Relaxed surfaces of Bi12IrReTa2O28 (P1)

Miller indices refer to the conventional cell with roughly a = 7.9 Å, b = 10.9 Å, c = 7.6 Å, alpha = 90.2°, beta = 90.7°, gamma = 90.2°. A slab's termination, or an adsorbate's site, needn't be the most stable one. Unless it was free, the lattice is the bulk crystal's, which may come from another functional.

A (011) slab (24 Bi, 2 Ir, 56 O, 2 Re and 4 Ta atoms), relaxed in r2SCAN with the first 36 atoms held:
88
Lattice="7.8833 0 0 0.076 13.3075 0 0 0 27.1657" pbc="T T F"
Bi 5.823 9.939 11.571
Ta 0.076 0.066 11.713
Re 3.819 6.65 11.718
Bi 7.538 6.624 11.69
Bi 2.064 9.923 11.666
Bi 4.372 13.211 11.747
Bi 5.884 3.393 11.817
Bi 2.166 3.462 11.776
O 1.47 1.261 12.134
O 6.493 1.277 12.124
O 0.151 4.666 12.312
O 3.913 11.169 12.263
O 2.394 7.374 12.533
O 5.13 7.489 12.746
O 3.85 5.101 12.894
O 0.131 12.631 13.496
O 6.575 10.265 13.67
O 1.569 10.194 13.764
O 2.409 3.142 14.165
O 5.344 3.113 14.253
O 7.765 6.734 14.449
O 3.993 0.019 14.456
Bi 1.898 1.088 14.751
Ir 3.852 4.394 14.824
Ta 7.884 11.075 14.761
Bi 5.95 1.14 14.887
Bi 0.223 4.612 14.88
Bi 3.643 11.209 14.943
Bi 5.852 7.741 14.953
Bi 1.777 7.827 15.065
O 2.23 5.585 15.309
O 5.31 5.727 15.445
O 1.721 11.923 15.699
O 0.134 2.002 15.866
O 3.807 8.632 15.894
O 6.764 12.056 15.953
O 7.314 2.298 7.255
O 2.579 7.571 7.963
O 5.49 7.531 8.157
O 4.056 4.556 8.274
O 1.83 0.989 8.39
O 0.123 11.16 8.407
Bi 2.045 5.569 8.458
Bi 5.952 5.535 8.583
Bi 3.656 2.285 8.724
Ir 3.976 8.661 8.736
Bi 0.331 8.912 8.72
Bi 2.128 12.084 8.738
Ta 0.177 2.101 8.831
Bi 6.111 12.061 8.789
O 2.333 9.804 9.215
O 1.766 3.288 9.321
O 5.492 10.056 9.273
O 7.481 0.481 9.73
O 0.352 6.575 9.66
O 4.069 13.032 9.667
O 6.922 3.243 9.888
O 2.871 5.581 10.5
O 3.928 8.114 10.541
O 4.03 2.482 10.821
O 5.605 5.813 10.751
O 7.895 9.275 10.815
O 1.446 12.046 10.875
O 6.342 12.049 11.103
O 0.103 9.464 15.855
O 2.911 1.421 16.652
O 3.841 4.009 16.785
O 5.563 1.463 17.011
O 7.821 4.677 17.013
O 1.248 7.446 17.127
O 4.083 11.392 17.071
O 6.183 7.704 17.267
Bi 5.586 5.427 17.634
Bi 1.992 5.488 17.75
Bi 7.502 2.105 17.889
Bi 4.323 8.763 17.94
Bi 2.039 12.154 17.935
Ta 7.913 8.824 18.024
Bi 5.985 12.161 17.955
Re 3.757 2.195 18.111
O 3.831 6.647 18.14
O 0.071 0.022 18.159
O 6.39 10.094 18.252
O 1.382 10.191 18.3
O 2.321 2.918 18.793
O 5.056 3.144 18.866
O 3.878 0.729 19.035
O 7.922 7.889 19.509

A (011) slab (24 Bi, 2 Ir, 56 O, 2 Re and 4 Ta atoms), relaxed in r2SCAN with the first 36 atoms held:
88
Lattice="7.8833 0 0 0.076 13.3075 0 0 0 26.7385" pbc="T T F"
O 7.878 9.306 11.045
O 4.066 2.539 11.097
O 1.344 11.89 11.217
O 6.309 12.096 11.351
Bi 5.823 9.939 11.745
Bi 2.064 9.923 11.841
Ta 0.076 0.066 11.887
Re 3.819 6.65 11.892
Bi 7.538 6.624 11.865
Bi 4.372 13.211 11.921
Bi 5.884 3.393 11.991
Bi 2.166 3.462 11.951
O 1.47 1.261 12.309
O 6.493 1.277 12.299
O 3.913 11.169 12.437
O 0.151 4.666 12.486
O 2.394 7.374 12.707
O 5.13 7.489 12.921
O 3.85 5.101 13.068
O 0.131 12.631 13.67
O 6.575 10.265 13.844
O 1.569 10.194 13.939
O 2.409 3.142 14.339
O 5.344 3.113 14.427
O 3.993 0.019 14.631
O 7.765 6.734 14.624
Bi 1.898 1.088 14.925
Ta 7.884 11.075 14.936
Ir 3.852 4.394 14.998
Bi 5.95 1.14 15.062
Bi 0.223 4.612 15.055
Bi 5.852 7.741 15.127
Bi 3.643 11.209 15.118
Bi 1.777 7.827 15.24
O 2.23 5.585 15.483
O 5.31 5.727 15.619
O 4.876 8.476 7.388
O 7.664 3.883 7.618
O 0.99 1.115 7.673
O 2.45 7.557 8.349
O 5.997 1.566 8.458
O 4.221 4.298 8.501
O 7.945 11.161 8.535
Ta 7.846 2.335 8.643
Bi 2.049 5.477 8.727
Bi 6.169 5.225 8.796
Ir 3.982 8.776 8.841
Bi 3.981 2.207 8.888
Bi 0.496 8.991 8.907
Bi 1.649 12.539 8.943
Bi 5.972 12.172 8.963
O 2.387 9.901 9.436
O 5.356 10.152 9.5
O 1.476 3.013 9.751
O 0.292 6.37 9.829
O 4.042 13.064 9.857
O 0.016 0.437 9.952
O 6.679 3.553 10.01
O 2.888 5.504 10.722
O 3.816 8.078 10.71
O 5.578 5.91 11.016
O 0.092 2.069 16.011
O 1.705 11.866 15.998
O 0.111 9.444 16.127
O 3.85 8.672 16.213
O 6.725 11.95 16.183
O 3.79 3.816 16.934
O 2.705 1.072 16.994
O 5.527 1.375 17.223
O 7.755 4.748 17.221
O 4.119 11.486 17.277
O 1.127 7.363 17.395
Bi 5.604 5.384 17.8
O 6.245 7.604 17.832
Bi 2.006 5.379 17.872
Ta 7.905 8.943 17.938
Bi 7.491 2.146 18.048
Bi 2.213 12.512 18.095
Bi 4.286 8.718 18.246
Bi 5.972 12.25 18.161
O 0.097 0.118 18.328
Re 3.76 2.233 18.296
O 3.785 6.615 18.33
O 6.435 10.078 18.464
O 1.372 9.782 18.782
O 2.275 2.925 18.938
O 5.071 3.075 19.142
O 3.816 0.676 19.2

A (011) slab (24 Bi, 2 Ir, 56 O, 2 Re and 4 Ta atoms), relaxed in r2SCAN with the first 36 atoms held:
88
Lattice="7.8833 0 0 0.076 13.3075 0 0 0 26.7385" pbc="T T F"
O 7.878 9.306 11.045
O 4.066 2.539 11.097
O 1.344 11.89 11.217
O 6.309 12.096 11.351
Bi 5.823 9.939 11.745
Bi 2.064 9.923 11.841
Ta 0.076 0.066 11.887
Re 3.819 6.65 11.892
Bi 7.538 6.624 11.865
Bi 4.372 13.211 11.921
Bi 5.884 3.393 11.991
Bi 2.166 3.462 11.951
O 1.47 1.261 12.309
O 6.493 1.277 12.299
O 3.913 11.169 12.437
O 0.151 4.666 12.486
O 2.394 7.374 12.707
O 5.13 7.489 12.921
O 3.85 5.101 13.068
O 0.131 12.631 13.67
O 6.575 10.265 13.844
O 1.569 10.194 13.939
O 2.409 3.142 14.339
O 5.344 3.113 14.427
O 3.993 0.019 14.631
O 7.765 6.734 14.624
Bi 1.898 1.088 14.925
Ta 7.884 11.075 14.936
Ir 3.852 4.394 14.998
Bi 5.95 1.14 15.062
Bi 0.223 4.612 15.055
Bi 5.852 7.741 15.127
Bi 3.643 11.209 15.118
Bi 1.777 7.827 15.24
O 2.23 5.585 15.483
O 5.31 5.727 15.619
O 4.867 8.484 7.376
O 7.667 3.888 7.617
O 0.993 1.119 7.673
O 2.445 7.553 8.352
O 5.999 1.57 8.452
O 4.217 4.298 8.502
O 7.938 11.159 8.54
Ta 7.845 2.338 8.641
Bi 2.041 5.465 8.726
Bi 6.165 5.227 8.798
Ir 3.974 8.77 8.831
Bi 3.982 2.206 8.888
Bi 0.497 8.989 8.908
Bi 1.644 12.54 8.944
Bi 5.963 12.165 8.961
O 2.385 9.901 9.434
O 5.34 10.155 9.5
O 1.48 3.027 9.745
O 0.291 6.369 9.827
O 4.038 13.066 9.856
O 0.02 0.445 9.953
O 6.679 3.554 10.008
O 2.89 5.51 10.72
O 3.818 8.079 10.713
O 5.578 5.91 11.014
O 0.094 2.063 16.012
O 1.703 11.858 15.999
O 0.092 9.435 16.114
O 3.842 8.671 16.197
O 6.727 11.944 16.187
O 3.797 3.855 16.947
O 2.718 1.064 16.986
O 5.529 1.368 17.224
O 7.766 4.74 17.218
O 4.124 11.47 17.277
O 1.133 7.375 17.416
Bi 5.596 5.383 17.797
O 6.238 7.624 17.772
Bi 2.011 5.37 17.883
Ta 7.918 8.96 17.927
Bi 7.498 2.145 18.05
Bi 2.21 12.494 18.097
Bi 4.292 8.721 18.229
Bi 5.974 12.249 18.166
O 0.098 0.111 18.329
Re 3.764 2.216 18.294
O 3.792 6.619 18.331
O 6.451 10.077 18.493
O 1.396 9.849 18.711
O 2.265 2.913 18.911
O 5.069 3.07 19.134
O 3.816 0.667 19.21

A (001) slab (24 Bi, 2 Ir, 56 O, 2 Re and 4 Ta atoms), relaxed in r2SCAN with the first 35 atoms held:
88
Lattice="7.8833 0 0 0.0021 10.89 0 0 0 29.0223" pbc="T T F"
Bi 0.221 0.036 11.672
Ta 0.076 5.385 11.669
Ir 3.852 10.715 11.75
Bi 4.296 5.271 11.789
O 2.409 9.31 11.924
O 1.268 3.784 11.966
O 6.233 4.03 11.958
O 5.344 9.337 12.013
O 7.802 1.566 13.301
O 3.837 3.889 13.379
Bi 5.747 2.485 13.514
Bi 1.988 2.526 13.601
O 0.055 5.793 13.556
Bi 1.898 7.959 13.578
O 3.814 0.186 13.69
Bi 5.95 8.08 13.66
O 3.993 6.913 13.947
O 0.134 9.346 13.971
O 6.499 3.951 15.051
O 1.493 3.947 15.168
O 2.81 9.158 15.228
O 5.513 9.56 15.261
Ta 7.808 5.24 15.483
Bi 7.464 10.722 15.506
Re 3.745 10.758 15.513
Bi 3.567 5.453 15.556
O 2.318 0.929 15.768
O 1.645 6.471 15.769
O 5.054 1.145 15.878
O 6.688 6.726 15.901
O 0.077 9.469 17.134
O 3.992 6.93 17.208
O 0.012 4.601 17.385
Bi 2.092 8.175 17.382
O 3.776 10.159 17.363
O 7.043 4.652 6.94
O 3.156 10.609 7.018
O 5.8 1.197 7.854
O 1.875 6.655 7.886
O 1.865 4.125 8.007
Bi 3.616 5.366 8.015
O 5.673 9.678 8.003
Bi 7.629 10.829 8.009
Ta 0.232 5.389 8.12
Re 4.3 0.083 8.217
O 7.178 6.962 8.607
O 3.723 1.705 8.946
O 4.019 6.93 9.518
O 0.076 9.511 9.627
O 7.789 1.332 9.686
Bi 2.099 8.111 9.675
Bi 5.795 2.625 9.806
O 7.788 4.513 9.822
O 3.823 10.164 9.812
Bi 1.911 2.774 9.911
Bi 5.933 8.162 9.859
O 3.816 4.149 9.98
O 1.423 6.607 11.108
O 5.356 1.267 11.409
O 6.456 6.584 11.385
O 2.211 1.05 11.493
Bi 5.816 8.128 17.434
O 7.598 1.553 17.459
Bi 5.86 2.717 17.491
Bi 1.625 2.839 17.562
O 3.543 4.054 17.572
O 5.24 1.36 19.123
O 1.37 6.658 19.144
O 2.206 1.189 19.221
O 6.372 6.755 19.192
Ir 3.801 10.81 19.333
Bi 4.127 5.159 19.401
Bi 0.009 10.734 19.353
O 6.189 4.021 19.536
O 2.336 9.434 19.534
O 5.4 9.579 19.545
O 1.172 3.736 19.619
Ta 7.81 5.272 19.555
O 3.882 7.152 20.649
O 7.826 8.959 20.657
O 3.733 3.538 20.782
O 7.664 1.308 20.906
Bi 1.827 7.834 20.945
Bi 5.853 8.049 20.978
Bi 1.977 2.243 21.115
Bi 5.543 2.188 21.105
O 3.845 0.675 21.173
O 7.842 5.705 21.287

A (01-1) slab (24 Bi, 2 Ir, 56 O, 2 Re and 4 Ta atoms), relaxed in r2SCAN with the first 36 atoms held:
88
Lattice="7.8833 0 0 -0.0717 13.253 0 0 0 27.0151" pbc="T T F"
O 0.149 2.011 11.193
O 5.308 5.318 11.277
O 3.837 8.539 11.318
O 2.228 5.141 11.364
O 1.645 12.024 11.795
O 6.688 12.309 11.757
Bi 2.164 1.093 12.138
Bi 0.221 4.403 12.129
Bi 5.881 1.107 12.217
Bi 5.747 7.466 12.233
Bi 3.567 11.069 12.204
Ir 3.85 4.275 12.314
Bi 1.988 7.55 12.281
Ta 7.808 10.852 12.267
O 7.802 6.59 12.586
O 6.499 9.548 12.651
O 1.493 9.612 12.75
O 3.992 13.226 12.71
O 2.407 3.224 13.262
O 5.342 3.297 13.319
O 3.814 5.684 13.696
O 0.012 11.42 14.19
O 1.468 0.67 14.327
O 6.491 0.666 14.309
O 0.132 4.428 14.918
O 5.054 7.724 14.938
O 2.318 7.484 14.972
O 3.732 11.074 14.951
Ta 0.003 13.115 15.304
Bi 1.896 3.067 15.392
Bi 5.948 3.212 15.39
Bi 7.462 6.435 15.386
Re 3.743 6.469 15.371
Bi 1.701 10.017 15.42
Bi 5.777 9.882 15.462
Bi 4.222 13.091 15.468
O 4.166 1.335 7.611
O 0.087 7.121 7.949
O 1.542 9.659 8.315
O 6.414 9.656 8.277
O 2.653 3.258 8.749
Ta 0.016 8.678 8.912
O 0.024 13.077 8.917
O 3.819 6.609 8.969
Re 3.879 2.087 9.127
O 5.363 3.261 9.093
Bi 7.454 1.978 9.179
Bi 5.811 5.479 9.223
Bi 1.728 5.774 9.151
Bi 4.286 8.683 9.215
Bi 1.8 11.672 9.245
Bi 6.166 11.929 9.462
O 2.896 0.733 9.84
O 5.648 0.877 9.795
O 7.772 4.7 10.016
O 6.235 7.798 10.128
O 3.875 11.158 10.107
O 1.233 7.643 10.275
O 0.065 10.473 10.324
O 3.855 2.614 11.177
O 2.723 4.978 16.074
O 5.585 5.322 16.076
O 4.062 2.39 16.384
O 7.62 9.061 16.433
O 6.153 12.303 16.362
O 0.054 1.418 16.534
O 1.149 12.009 16.519
O 3.813 6.806 17.198
O 0.086 6.313 17.428
O 4.966 10.163 17.387
O 2.332 9.761 17.624
O 3.629 12.951 17.596
O 1.728 3.07 18.017
Bi 2.301 5.586 18.302
Ta -0.009 1.897 18.359
Bi 5.944 5.501 18.415
Bi 3.63 2.2 18.465
O 6.983 3.596 18.532
Bi 7.742 8.794 18.542
Ir 3.891 8.865 18.464
Bi 5.629 11.96 18.542
Bi 1.875 11.855 18.569
O 6.323 0.901 18.711
O 4.102 4.348 18.732
O 5.702 8.145 18.797
O 7.603 10.926 18.8
O 1.231 0.738 19.182
O 2.903 7.692 19.462

A (110) slab (24 Bi, 2 Ir, 56 O, 2 Re and 4 Ta atoms), relaxed in r2SCAN with the first 37 atoms held:
88
Lattice="7.6013 0 0 -0.029 13.4426 0 0 0 27.6878" pbc="T T F"
O 5.605 7.455 11.479
O 5.641 0.93 11.558
Ta 3.737 0.358 11.842
Bi 5.835 3.423 11.841
Re 3.753 6.947 11.786
Ir -0.011 7.038 11.808
O 4.13 11.941 11.81
Bi 1.847 3.762 11.903
Bi 5.686 10.282 11.945
Ta 7.522 0.321 12.01
O 0.213 2.316 12.04
O 1.928 6.728 12.011
Bi 1.891 10.406 11.983
O 0.244 9.029 12.211
O 1.778 13.424 12.252
O 3.413 2.324 12.351
O 3.49 8.955 12.513
O 4.1 6.682 13.6
O 7.319 6.718 13.836
O 7.166 0.147 13.852
O 4.001 0.369 13.96
O 1.601 3.741 14.198
O 6.032 3.694 14.154
O 2.176 10.593 14.403
O 5.339 10.467 14.462
Bi 3.71 9.157 14.777
Bi 3.774 2.32 14.918
Bi 1.723 5.998 14.922
Bi 1.772 12.749 15.015
Bi 5.753 5.921 15.063
Bi 5.573 12.697 15.338
Bi 0.001 2.887 15.363
Bi 7.471 9.36 15.377
O 1.494 7.947 16.047
O 5.902 7.945 15.961
O 2.154 1.384 16.103
O 5.415 1.376 16.145
O 0.005 1.816 7.409
O 3.844 9.121 7.729
O 2.371 6.22 7.778
O 1.631 12.511 7.851
O 5.92 12.496 8.133
Bi 3.512 4.59 8.18
Bi 1.843 1.104 8.302
Bi 1.912 8.19 8.517
Bi 6.004 1.28 8.559
Bi 3.842 11.105 8.628
O 5.217 5.73 8.741
Bi 7.45 4.914 9.047
Bi 5.434 7.965 8.963
Bi 0.007 11.705 9.031
O 1.984 3.867 9.53
O 6.274 3.202 9.659
O 0.194 0.438 9.772
O 0.205 7.254 9.819
O 2.269 10.12 9.818
O 5.405 10.099 9.794
O 3.254 0.566 10.049
O 3.495 7.654 10.014
O 7.316 5.086 11.242
O 4.008 5.254 11.349
O 7.143 11.918 11.459
O 3.351 4.893 16.13
O 0.166 5.072 16.106
O 0.145 11.701 16.115
O 3.453 12.224 16.278
O 3.936 9.836 17.413
O 7.301 9.632 17.586
O 7.121 3.077 17.732
O 5.605 12.105 17.668
Ta 3.611 4.934 17.934
O 5.552 5.585 17.897
Ir 7.568 11.661 18.021
Bi 5.683 7.962 18.122
Re 3.713 11.538 18.128
O 4.125 3.123 18.239
O 3.382 6.899 18.231
Bi 1.739 8.31 18.176
O 0.217 0.194 18.253
Bi 1.973 1.444 18.283
Bi 5.675 1.458 18.288
O 1.907 11.359 18.331
O 1.814 4.678 18.539
Ta 7.442 4.879 18.487
O 0.105 6.941 18.465
O 3.557 0.091 18.56
O 4.249 11.175 19.718
O 7.004 4.535 20.133
